Relaxed surfaces of Te5Bi4Ba11 (Cc)

Miller indices refer to the conventional cell with roughly a = 25.6 Å, b = 14.8 Å, c = 9.0 Å, beta = 90.0°. A slab's termination, or an adsorbate's site, needn't be the most stable one. Unless it was free, the lattice is the bulk crystal's, which may come from another functional.

A (110) slab (22 Ba, 8 Bi and 10 Te atoms), relaxed in r2SCAN+rVV10 with the first 16 atoms held:
40
Lattice="9.0481 0 0 0.0173 14.764 0 0 0 28.4413" pbc="T T F"
Ba 4.727 6.159 11.976
Ba 0.414 8.478 11.982
Ba 6.456 11.094 12.285
Te 8.268 5.547 13.544
Bi 3.751 9.173 13.497
Bi 5.271 13.925 13.948
Te 0.674 0.971 13.958
Ba 1.932 12.134 14.071
Ba 6.482 2.589 14.156
Bi 8.275 10.131 15.143
Te 3.807 4.635 15.16
Ba 1.693 7.422 15.634
Ba 6.217 7.407 15.609
Ba 3.395 1.025 16.25
Ba 7.992 13.723 16.201
Ba 0.488 3.704 16.48
Ba 7.916 10.821 8.282
Ba 3.54 3.907 8.369
Te 1.028 2 9.101
Te 5.449 12.811 9.302
Te 2.229 6.661 9.597
Bi 6.706 8.066 9.799
Ba 3.631 9.879 9.808
Ba 8.405 4.844 10.116
Te 5.57 2.853 10.778
Bi 0.841 11.909 10.78
Ba 7.841 0.046 10.944
Ba 3.198 0.08 11.106
Ba 4.907 11.051 16.779
Bi 6.819 1.851 17.736
Bi 2.243 13.021 17.906
Te 8.274 6.574 18.229
Ba 5.165 4.724 18.375
Te 3.61 8.048 18.437
Ba 0.343 10.151 18.432
Te 6.976 12.322 19.421
Bi 2.468 2.859 19.525
Ba 0.129 0.285 19.776
Ba 4.668 14.759 19.778
Ba 1.644 6.002 20.312

A (010) slab (44 Ba, 16 Bi and 20 Te atoms), relaxed in r2SCAN+rVV10:
80
Lattice="9.0481 0 0 0.0347 25.5209 0 0 0 30.791" pbc="T T F"
Ba 4.958 17.214 8.117
Ba 1.867 0.26 8.219
Ba 8.105 8.466 8.152
Bi 2.387 8.047 8.933
Te 8.21 16.687 8.945
Ba 3.699 11.25 9.219
Ba 0.542 19.988 9.284
Te 4.934 25.368 9.302
Te 3.574 14.73 9.778
Bi 0.333 23.331 9.779
Te 6.916 6.207 10.21
Ba 3.61 4.927 10.425
Bi 3.856 19.468 10.423
Te 1.019 2.638 10.489
Bi 6.931 10.995 10.463
Ba 0.24 13.448 10.473
Ba 6.042 22.253 10.47
Ba 7.58 0.337 11.401
Ba 1.689 17.018 11.644
Ba 4.844 8.463 11.722
Ba 0.332 8.556 11.732
Ba 6.323 17.139 11.786
Ba 3.147 0.53 12.225
Bi 2.318 11.322 12.561
Bi 8.297 19.756 12.587
Ba 1.951 22.043 12.615
Ba 5.067 13.394 12.675
Te 5.497 2.887 12.819
Ba 8.411 4.651 12.866
Te 8.34 14.843 13.442
Te 2.361 6.458 13.532
Bi 5.267 23.523 13.584
Ba 7.964 11.184 14.292
Te 3.801 16.481 14.315
Ba 4.98 19.84 14.252
Te 0.71 25.106 14.538
Bi 6.819 7.924 14.577
Ba 2.015 13.636 15.331
Ba 4.852 5.118 15.397
Ba 3.488 9.485 15.413
Ba 0.345 17.878 15.394
Ba 8.03 22.246 15.378
Ba 6.521 0.875 15.46
Bi 2.312 20.685 16.214
Te 5.216 12.346 16.253
Te 8.308 3.72 16.476
Ba 0.438 7.08 16.539
Ba 3.457 23.945 16.499
Bi 0.726 10.763 17.207
Te 3.799 2.082 17.349
Te 6.903 19.219 17.259
Ba 3.904 17.411 17.925
Te 0.99 15.647 17.972
Ba 0.525 0.633 18.116
Bi 3.756 6.995 18.204
Ba 6.458 9.282 18.176
Bi 6.859 24.082 18.23
Ba 7.689 13.291 18.566
Ba 1.781 4.378 19.005
Ba 6.195 4.258 19.147
Ba 0.337 21.223 19.069
Ba 4.873 21.316 19.059
Ba 3.074 13.097 19.39
Ba 4.746 0.688 20.318
Ba 1.501 9.493 20.321
Te 5.56 15.399 20.302
Bi 2.424 23.755 20.328
Bi 8.363 6.707 20.368
Ba 8.152 17.688 20.366
Te 2.409 18.968 20.581
Te 8.081 1.97 21.013
Bi 4.84 10.571 21.012
Ba 5.049 7.228 21.507
Te 0.393 12.607 21.489
Ba 8.241 24.011 21.572
Te 3.669 3.927 21.846
Bi 6.929 20.808 21.858
Ba 6.408 13.021 22.572
Ba 3.598 21.226 22.639
Ba 0.417 4.454 22.674

A (110) slab (44 Ba, 16 Bi and 20 Te atoms), relaxed in r2SCAN+rVV10 with the first 30 atoms held:
80
Lattice="14.764 0 0 -0.0213 18.0962 0 0 0 28.6367" pbc="T T F"
Ba 6.154 4.328 12.172
Ba 8.468 8.644 12.177
Ba 6.143 13.376 12.172
Ba 8.457 17.692 12.177
Ba 11.091 2.606 12.48
Ba 11.08 11.654 12.48
Te 5.546 0.786 13.739
Bi 9.167 5.308 13.692
Te 5.536 9.834 13.739
Bi 9.156 14.356 13.692
Bi 13.921 3.794 14.144
Bi 13.91 12.842 14.144
Te 0.961 8.375 14.153
Te 0.95 17.423 14.153
Ba 12.125 7.131 14.267
Ba 12.115 16.179 14.267
Ba 2.586 2.569 14.352
Ba 2.575 11.617 14.352
Bi 10.13 0.785 15.338
Bi 10.119 9.833 15.338
Te 4.629 5.246 15.356
Te 4.619 14.294 15.356
Ba 7.404 2.84 15.805
Ba 7.413 7.364 15.83
Ba 7.393 11.888 15.805
Ba 7.402 16.412 15.83
Ba 13.722 1.073 16.396
Ba 1.018 5.654 16.445
Ba 13.711 10.121 16.396
Ba 1.008 14.702 16.445
Ba 13.692 6.737 8.167
Ba 10.811 1.185 8.437
Ba 10.671 10.361 8.385
Ba 4.106 5.293 8.5
Ba 3.893 14.555 8.538
Te 1.94 7.812 9.092
Te 1.972 17.065 9.265
Te 12.892 3.75 9.358
Te 12.781 12.669 9.472
Bi 7.982 2.341 9.85
Te 6.632 6.864 9.767
Te 6.653 15.848 9.759
Bi 7.983 11.395 9.953
Ba 9.724 5.364 10.115
Ba 9.865 14.51 10.089
Ba 4.837 0.575 10.372
Ba 4.802 9.677 10.38
Bi 11.98 8.152 10.679
Te 2.882 3.444 10.92
Te 2.807 12.476 10.886
Bi 11.889 17.339 10.92
Ba 0.068 1.19 11.198
Ba 0.008 10.348 11.237
Ba 0.082 14.912 11.346
Ba 0.483 5.841 11.788
Ba 3.66 17.62 16.786
Ba 11.044 4.104 17.04
Ba 3.761 8.535 17.078
Ba 10.977 13.181 17.074
Bi 1.881 2.27 17.901
Bi 12.921 6.852 17.934
Bi 1.788 11.328 17.897
Bi 12.981 15.87 18.036
Te 8.158 5.277 18.349
Te 6.622 9.836 18.35
Te 6.558 0.765 18.401
Ba 4.74 12.843 18.623
Te 8.025 14.532 18.624
Ba 10.091 17.752 18.64
Ba 4.801 4.158 18.738
Ba 9.958 8.615 18.715
Te 12.317 2.014 19.601
Bi 2.583 6.562 19.642
Te 12.232 11.117 19.565
Bi 2.818 15.593 19.709
Ba 0.284 17.975 19.946
Ba 14.694 4.418 19.957
Ba 0.167 8.889 19.957
Ba 14.697 13.426 19.971
Ba 5.946 16.466 20.516

A (100) slab (22 Ba, 8 Bi and 10 Te atoms), relaxed in r2SCAN+rVV10 with the first 16 atoms held:
40
Lattice="9.0481 0 0 0 14.8522 0 0 0 28.356" pbc="T T F"
Ba 3.468 3.753 11.861
Ba 7.992 11.099 11.861
Ba 6.456 6.393 12.164
Ba 1.932 8.46 12.164
Ba 4.734 0.016 12.712
Ba 0.21 14.836 12.712
Bi 6.775 2.776 13.433
Bi 2.251 12.077 13.433
Ba 0.414 4.815 14.273
Ba 4.938 10.037 14.273
Bi 3.751 6.474 14.434
Bi 8.275 8.378 14.434
Te 2.305 1.763 14.812
Te 6.829 13.089 14.812
Ba 4.727 3.644 16.274
Ba 0.203 11.209 16.274
Ba 4.693 1.46 8.045
Ba 0.169 13.393 8.045
Ba 3.188 7.283 8.572
Ba 7.712 7.569 8.572
Te 5.496 4.706 8.792
Te 0.971 10.146 8.792
Bi 2.087 0.707 9.849
Bi 6.611 14.146 9.849
Ba 8.098 2.766 10.152
Ba 3.574 12.086 10.152
Bi 0.806 5.676 10.439
Bi 5.33 9.176 10.439
Ba 8.3 1.106 16.686
Ba 3.776 13.746 16.686
Te 8.272 4.612 17.433
Ba 1.741 7.271 17.372
Ba 6.266 7.581 17.372
Te 3.748 10.24 17.433
Te 5.504 1.105 18.545
Te 0.98 13.748 18.545
Te 4.104 5.628 19.166
Te 8.628 9.224 19.166
Ba 6.543 3.752 20.116
Ba 2.018 11.1 20.116

A (10-1) slab (66 Ba, 24 Bi and 30 Te atoms), relaxed in r2SCAN+rVV10 with the first 44 atoms held:
120
Lattice="14.8522 0 0 0 27.0658 0 0 0 28.3073" pbc="T T F"
Ba 12.241 5.557 11.876
Ba 10.037 19.09 11.876
Ba 7.41 4.018 12.203
Ba 0.015 8.576 12.166
Ba 7.688 12.846 12.186
Ba 0.016 17.551 12.203
Ba 7.412 22.109 12.166
Ba 14.59 26.379 12.186
Bi 13.024 2.162 13.428
Te 13.056 11.326 13.437
Bi 9.254 15.694 13.428
Te 9.223 24.859 13.437
Te 9.19 6.696 13.479
Te 13.089 20.229 13.479
Te 2.747 0.673 13.895
Bi 4.651 5.378 13.887
Te 2.735 9.795 13.911
Te 4.679 14.206 13.895
Bi 2.776 18.91 13.887
Te 4.691 23.328 13.911
Ba 1.033 4.074 14.009
Ba 6.393 17.607 14.009
Ba 1.125 13.112 14.083
Ba 6.301 26.645 14.083
Ba 6.204 8.798 14.273
Ba 1.222 22.331 14.273
Bi 13.9 6.82 14.968
Bi 8.378 20.353 14.968
Bi 8.376 2.211 15.053
Bi 13.902 15.744 15.053
Te 8.434 11.271 15.235
Te 13.844 24.804 15.235
Ba 11.07 8.881 15.276
Ba 11.209 22.414 15.276
Ba 11.158 13.408 15.538
Ba 11.12 26.941 15.538
Ba 11.179 4.301 15.558
Ba 11.099 17.834 15.558
Ba 4.755 2.622 16.093
Ba 2.611 7.064 16.142
Ba 2.671 16.155 16.093
Ba 4.815 20.597 16.142
Ba 0.262 0.82 16.452
Ba 7.164 14.353 16.452
Ba 7.538 2.682 8.172
Ba 14.604 7.098 8.188
Ba 14.74 16.215 8.172
Ba 7.674 20.631 8.188
Ba 7.574 11.495 8.281
Ba 14.704 25.028 8.281
Bi 1.613 0.493 9.222
Te 1.589 9.644 9.21
Bi 5.813 14.026 9.222
Te 5.837 23.177 9.21
Te 5.83 5.263 9.262
Te 1.596 18.796 9.262
Bi 10.26 3.938 9.636
Bi 12.018 17.471 9.636
Ba 13.625 2.432 9.67
Te 10.293 12.822 9.651
Ba 8.654 15.965 9.67
Te 11.985 26.355 9.651
Te 12.05 8.394 9.866
Ba 13.489 11.498 9.866
Te 10.228 21.927 9.866
Ba 8.789 25.03 9.866
Ba 8.777 7.167 10.008
Ba 13.501 20.7 10.008
Bi 0.805 5.237 10.703
Bi 6.621 18.769 10.703
Bi 6.625 0.691 10.756
Bi 0.801 14.224 10.756
Ba 3.58 2.793 10.893
Te 6.44 9.678 10.916
Ba 3.587 11.921 10.888
Ba 3.846 16.326 10.893
Te 0.986 23.21 10.916
Ba 3.84 25.454 10.888
Ba 3.749 7.289 10.964
Ba 3.677 20.822 10.964
Ba 10.081 1.176 11.837
Ba 12.198 14.709 11.837
Ba 14.845 10.063 16.415
Ba 7.433 23.596 16.415
Ba 7.498 5.471 16.521
Ba 14.78 19.004 16.521
Te 1.885 12.91 17.533
Te 5.541 26.443 17.533
Te 5.673 8.099 17.723
Te 1.753 21.632 17.723
Bi 1.972 3.7 17.752
Bi 5.454 17.233 17.752
Te 12 11.328 18.084
Te 10.278 24.861 18.084
Ba 13.92 5.413 18.207
Ba 8.359 18.946 18.207
Ba 8.45 0.933 18.282
Te 11.811 2.341 18.326
Ba 13.828 14.466 18.282
Te 10.468 15.873 18.326
Bi 10.469 7.045 18.36
Ba 8.462 10.17 18.446
Bi 11.81 20.578 18.36
Ba 13.817 23.703 18.446
Ba 3.704 10.504 18.915
Ba 3.723 24.037 18.915
Bi 1.101 8.164 19.345
Bi 6.325 21.697 19.345
Bi 6.485 3.54 19.516
Te 6.298 12.59 19.479
Bi 0.941 17.073 19.516
Te 1.128 26.123 19.479
Ba 3.635 1.359 19.686
Ba 3.883 5.854 19.72
Ba 3.791 14.891 19.686
Ba 3.543 19.387 19.72
Ba 9.753 4.356 20.199
Ba 12.747 8.94 20.157
Ba 12.526 17.889 20.199
Ba 9.531 22.473 20.157
